Relaxed crystal structures

ZnIn2TiO6 (Pmmn), relaxed in r2SCAN:
{"group": "Pmmn", "origin": 2, "cell": {"a": 3.371, "b": 12.169, "c": 5.808}, "sites": [["In", "4e", 0.25, -0.0045, 0.7544], ["Zn", "2a", 0.25, 0.25, 0.0792], ["Ti", "2b", 0.75, 0.25, 0.5742], ["O", "2b", 0.75, 0.25, 0.2704], ["O", "2a", 0.25, 0.25, 0.7204], ["O", "4e", 0.25, 0.0858, 0.0794], ["O", "4e", 0.75, 0.0853, 0.5879]]}

ZnHfTiO5 (Pmma), relaxed in r2SCAN:
{"group": "Pmma", "cell": {"a": 10.333, "b": 3.835, "c": 10.016}, "sites": [["Zn", "2e", 0.25, 0, 0.1748], ["Zn", "2f", 0.25, 0.5, 0.6887], ["Ti", "4i", 0.5729, 0, 0.1307], ["Hf", "4j", 0.5641, 0.5, 0.6429], ["O", "2e", 0.25, 0, 0.788], ["O", "4i", 0.1091, 0, 0.0443], ["O", "4i", 0.0547, 0, 0.2971], ["O", "2f", 0.25, 0.5, 0.2671], ["O", "4j", 0.1149, 0.5, 0.5486], ["O", "4j", 0.0664, 0.5, 0.8231]]}

Zn2ScTi2NbO10 (Pbcm), relaxed in r2SCAN:
{"group": "Pbcm", "cell": {"a": 9.956, "b": 10.255, "c": 7.56}, "sites": [["Zn", "4c", 0.1795, 0.25, 0], ["Zn", "4d", 0.6923, 0.2547, 0.25], ["Ti", "8e", 0.1306, 0.5704, -0.0004], ["Sc", "4d", 0.642, 0.5701, 0.25], ["Nb", "4d", 0.6371, 0.94, 0.25], ["O", "4c", 0.7867, 0.25, 0], ["O", "8e", 0.0456, 0.1097, 0.0029], ["O", "8e", 0.3034, 0.0545, -0.0072], ["O", "4d", 0.2703, 0.2562, 0.25], ["O", "4d", 0.5569, 0.1132, 0.25], ["O", "4d", 0.5397, 0.3835, 0.25], ["O", "4d", 0.8246, 0.0633, 0.25], ["O", "4d", 0.819, 0.4347, 0.25]]}

Zn2ScTi2TaO10 (Pbcm), relaxed in r2SCAN:
{"group": "Pbcm", "cell": {"a": 9.944, "b": 10.25, "c": 7.578}, "sites": [["Zn", "4c", 0.1797, 0.25, 0], ["Zn", "4d", 0.6903, 0.2564, 0.25], ["Ti", "8e", 0.1309, 0.5707, -0.0012], ["Sc", "4d", 0.6404, 0.5699, 0.25], ["Ta", "4d", 0.6399, 0.9402, 0.25], ["O", "4c", 0.7869, 0.25, 0], ["O", "8e", 0.0453, 0.1099, 0.0045], ["O", "8e", 0.3034, 0.0551, -0.0058], ["O", "4d", 0.2708, 0.2575, 0.25], ["O", "4d", 0.558, 0.1135, 0.25], ["O", "4d", 0.5389, 0.3847, 0.25], ["O", "4d", 0.8236, 0.0606, 0.25], ["O", "4d", 0.8195, 0.4342, 0.25]]}

Zn2ZrTi3O10 (Pbcm), relaxed in r2SCAN:
{"group": "Pbcm", "cell": {"a": 9.914, "b": 10.242, "c": 7.541}, "sites": [["Zn", "4c", 0.1796, 0.25, 0], ["Zn", "4d", 0.6901, 0.2556, 0.25], ["Ti", "8e", 0.1316, 0.57, 0.0034], ["Zr", "4d", 0.636, 0.5701, 0.25], ["Ti", "4d", 0.6401, 0.9382, 0.25], ["O", "4c", 0.7862, 0.25, 0], ["O", "8e", 0.0455, 0.1097, 0.0039], ["O", "8e", 0.3051, 0.0554, -0.0082], ["O", "4d", 0.272, 0.2556, 0.25], ["O", "4d", 0.5606, 0.1116, 0.25], ["O", "4d", 0.5345, 0.3846, 0.25], ["O", "4d", 0.8264, 0.0622, 0.25], ["O", "4d", 0.8141, 0.4353, 0.25]]}

Zn2ScTi2TaO10 (P21/c), relaxed in r2SCAN:
{"group": "P2_1/c", "cell": {"a": 5.321, "b": 10.282, "c": 15.097, "beta": 110.62}, "sites": [["Zn", "4e", 0.3691, 0.249, 0.0411], ["Zn", "4e", 0.3696, 0.2573, 0.2996], ["Ti", "4e", 0.2577, 0.5725, 0.0337], ["Ti", "4e", 0.2671, 0.9371, 0.0322], ["Sc", "4e", 0.2702, 0.5742, 0.2855], ["Ta", "4e", 0.2811, 0.9371, 0.286], ["O", "4e", 0.5733, 0.2522, 0.9429], ["O", "4e", 0.088, 0.1098, 0.0102], ["O", "4e", 0.0934, 0.3886, 0.0059], ["O", "4e", 0.6146, 0.0692, 0.0706], ["O", "4e", 0.6338, 0.4362, 0.0767], ["O", "4e", 0.5439, 0.2586, 0.1953], ["O", "4e", 0.1229, 0.1117, 0.2653], ["O", "4e", 0.0772, 0.386, 0.2647], ["O", "4e", 0.6403, 0.0475, 0.3349], ["O", "4e", 0.6236, 0.4429, 0.3304]]}

Zn2ScTi2TaO10 (Pmmn), relaxed in r2SCAN:
{"group": "Pmmn", "origin": 2, "cell": {"a": 10.254, "b": 7.577, "c": 9.946}, "sites": [["Zn", "4e", 0.25, -0.0079, 0.1796], ["Zn", "2a", 0.25, 0.25, 0.6903], ["Zn", "2b", 0.25, 0.75, 0.6914], ["Ti", "8g", 0.5706, -0.001, 0.1309], ["Sc", "4f", 0.5676, 0.25, 0.6428], ["Ta", "4f", 0.0619, 0.25, 0.3625], ["O", "4e", 0.25, -0.0024, 0.7866], ["O", "8g", 0.1099, -0.001, 0.0451], ["O", "8g", 0.0558, 0.0078, 0.3031], ["O", "2a", 0.25, 0.25, 0.2768], ["O", "2b", 0.25, 0.75, 0.2673], ["O", "4f", 0.1186, 0.25, 0.5406], ["O", "4f", 0.6101, 0.25, 0.444], ["O", "4f", 0.0664, 0.25, 0.8194], ["O", "4f", 0.5608, 0.25, 0.1765]]}

Zn2ScTi2TaO10 (Pbcm), relaxed in r2SCANh:
{"group": "Pbcm", "cell": {"a": 9.989, "b": 10.413, "c": 7.39}, "sites": [["Zn", "4c", 0.1758, 0.25, 0], ["Sc", "4d", 0.6947, 0.2508, 0.25], ["Ti", "8e", 0.1316, 0.5601, -0.0044], ["Zn", "4d", 0.6359, 0.5973, 0.25], ["Ta", "4d", 0.6355, 0.9369, 0.25], ["O", "4c", 0.7834, 0.25, 0], ["O", "8e", 0.0459, 0.1066, 0.011], ["O", "8e", 0.3035, 0.0509, 0.0016], ["O", "4d", 0.2611, 0.2651, 0.25], ["O", "4d", 0.5566, 0.1081, 0.25], ["O", "4d", 0.5325, 0.3674, 0.25], ["O", "4d", 0.8167, 0.0696, 0.25], ["O", "4d", 0.8288, 0.4174, 0.25]]}

Zn8Sc3Ti10Ta3O40 (Pm), relaxed in r2SCAN:
{"group": "Pm", "cell": {"a": 10.227, "b": 7.534, "c": 9.896, "beta": 90.34}, "sites": [["Zn", "2c", 0.25, 0.7465, 0.181], ["Zn", "2c", 0.7459, 0.7457, 0.8177], ["Zn", "1a", 0.2532, 0, 0.692], ["Zn", "1a", 0.7531, 0, 0.3104], ["Zn", "1b", 0.7408, 0.5, 0.3128], ["Zn", "1b", 0.2471, 0.5, 0.6914], ["Ti", "2c", 0.5665, 0.7471, 0.1312], ["Ti", "2c", 0.4288, 0.7489, 0.8662], ["Ti", "2c", 0.9272, 0.7507, 0.1308], ["Ti", "2c", 0.0688, 0.7485, 0.8697], ["Ti", "1b", 0.434, 0.5, 0.372], ["Ti", "1b", 0.5613, 0.5, 0.6412], ["Sc", "1a", 0.5674, 0, 0.6437], ["Sc", "1a", 0.0693, 0, 0.36], ["Sc", "1b", 0.9273, 0.5, 0.6412], ["Ta", "1a", 0.9372, 0, 0.64], ["Ta", "1a", 0.4375, 0, 0.3636], ["Ta", "1b", 0.0613, 0.5, 0.363], ["O", "2c", 0.1086, 0.7521, 0.0464], ["O", "2c", 0.3898, 0.7423, 0.0469], ["O", "2c", 0.609, 0.7488, 0.9561], ["O", "2c", 0.887, 0.7444, 0.9548], ["O", "2c", 0.2471, 0.7535, 0.7868], ["O", "2c", 0.748, 0.7512, 0.2144], ["O", "2c", 0.0591, 0.7433, 0.3039], ["O", "2c", 0.9421, 0.7554, 0.6968], ["O", "2c", 0.4432, 0.746, 0.3158], ["O", "2c", 0.5497, 0.7399, 0.6971], ["O", "1a", 0.2588, 0, 0.2702], ["O", "1a", 0.755, 0, 0.7298], ["O", "1a", 0.1109, 0, 0.5589], ["O", "1a", 0.6113, 0, 0.4443], ["O", "1a", 0.3812, 0, 0.5412], ["O", "1a", 0.8832, 0, 0.4594], ["O", "1a", 0.0562, 0, 0.8252], ["O", "1a", 0.5518, 0, 0.1795], ["O", "1a", 0.4346, 0, 0.8222], ["O", "1a", 0.9349, 0, 0.1806], ["O", "1b", 0.7387, 0.5, 0.7249], ["O", "1b", 0.2519, 0.5, 0.2808], ["O", "1b", 0.887, 0.5, 0.4416], ["O", "1b", 0.3833, 0.5, 0.5452], ["O", "1b", 0.6066, 0.5, 0.4598], ["O", "1b", 0.1153, 0.5, 0.5429], ["O", "1b", 0.9389, 0.5, 0.1781], ["O", "1b", 0.4279, 0.5, 0.8178], ["O", "1b", 0.5617, 0.5, 0.1864], ["O", "1b", 0.0642, 0.5, 0.8204]]}

Zn2ScTi2TaO10 (Pbcm), relaxed in r2SCANh:
{"group": "Pbcm", "cell": {"a": 9.922, "b": 10.227, "c": 7.561}, "sites": [["Zn", "4c", 0.1797, 0.25, 0], ["Zn", "4d", 0.6905, 0.2562, 0.25], ["Ti", "8e", 0.1308, 0.5707, -0.0012], ["Sc", "4d", 0.6405, 0.5696, 0.25], ["Ta", "4d", 0.6401, 0.9402, 0.25], ["O", "4c", 0.7874, 0.25, 0], ["O", "8e", 0.0451, 0.1096, 0.0043], ["O", "8e", 0.303, 0.0548, -0.0059], ["O", "4d", 0.271, 0.2575, 0.25], ["O", "4d", 0.558, 0.1132, 0.25], ["O", "4d", 0.5388, 0.3846, 0.25], ["O", "4d", 0.8237, 0.0607, 0.25], ["O", "4d", 0.8196, 0.4342, 0.25]]}

Zn2InTi2TaO10 (Pbcm), relaxed in r2SCANh:
{"group": "Pbcm", "cell": {"a": 10.026, "b": 10.275, "c": 7.578}, "sites": [["Zn", "4c", 0.1753, 0.25, 0], ["Zn", "4d", 0.69, 0.2629, 0.25], ["Ti", "8e", 0.1296, 0.5721, -0.0011], ["In", "4d", 0.6362, 0.576, 0.25], ["Ta", "4d", 0.6453, 0.9416, 0.25], ["O", "4c", 0.79, 0.25, 0], ["O", "8e", 0.0442, 0.1091, 0.0069], ["O", "8e", 0.299, 0.0552, -0.0061], ["O", "4d", 0.2645, 0.2602, 0.25], ["O", "4d", 0.5672, 0.116, 0.25], ["O", "4d", 0.5322, 0.385, 0.25], ["O", "4d", 0.8249, 0.0581, 0.25], ["O", "4d", 0.8207, 0.4312, 0.25]]}

MgZn7Sc4Ti8Ta4O40 (P2), relaxed in r2SCAN:
{"group": "P2", "cell": {"a": 7.579, "b": 9.948, "c": 10.236, "beta": 90.08}, "sites": [["Mg", "1a", 0, 0.1858, 0], ["Zn", "1c", 0.5, 0.1788, 0], ["Zn", "1b", 0, 0.82, 0.5], ["Zn", "1d", 0.5, 0.8199, 0.5], ["Zn", "2e", 0.2526, 0.6905, 0.0062], ["Zn", "2e", 0.2449, 0.3094, 0.5058], ["Ti", "2e", 0.9989, 0.1287, 0.3182], ["Ti", "2e", 0.5013, 0.1322, 0.3217], ["Ti", "2e", 0.999, 0.8684, 0.8218], ["Ti", "2e", 0.5014, 0.8701, 0.8196], ["Sc", "2e", 0.2493, 0.6399, 0.3196], ["Sc", "2e", 0.2515, 0.3601, 0.8194], ["Ta", "2e", 0.2498, 0.64, 0.6899], ["Ta", "2e", 0.25, 0.3599, 0.1889], ["O", "2e", 0.496, 0.0461, 0.859], ["O", "2e", 0.4956, 0.9555, 0.3605], ["O", "2e", 0.005, 0.0438, 0.8617], ["O", "2e", 0.0045, 0.954, 0.3596], ["O", "1a", 0, 0.7849, 0], ["O", "1c", 0.5, 0.7881, 0], ["O", "1b", 0, 0.2112, 0.5], ["O", "1d", 0.5, 0.2139, 0.5], ["O", "2e", 0.9946, 0.3008, 0.8174], ["O", "2e", 0.5063, 0.3053, 0.7987], ["O", "2e", 0.9941, 0.6963, 0.3035], ["O", "2e", 0.5056, 0.6966, 0.3074], ["O", "2e", 0.2583, 0.2709, 0.0069], ["O", "2e", 0.248, 0.7292, 0.5072], ["O", "2e", 0.2531, 0.5581, 0.8632], ["O", "2e", 0.2409, 0.4415, 0.3626], ["O", "2e", 0.2527, 0.539, 0.1342], ["O", "2e", 0.2463, 0.4611, 0.6342], ["O", "2e", 0.2507, 0.8236, 0.8103], ["O", "2e", 0.2479, 0.1766, 0.3095], ["O", "2e", 0.2503, 0.8195, 0.1843], ["O", "2e", 0.2488, 0.1808, 0.6849]]}
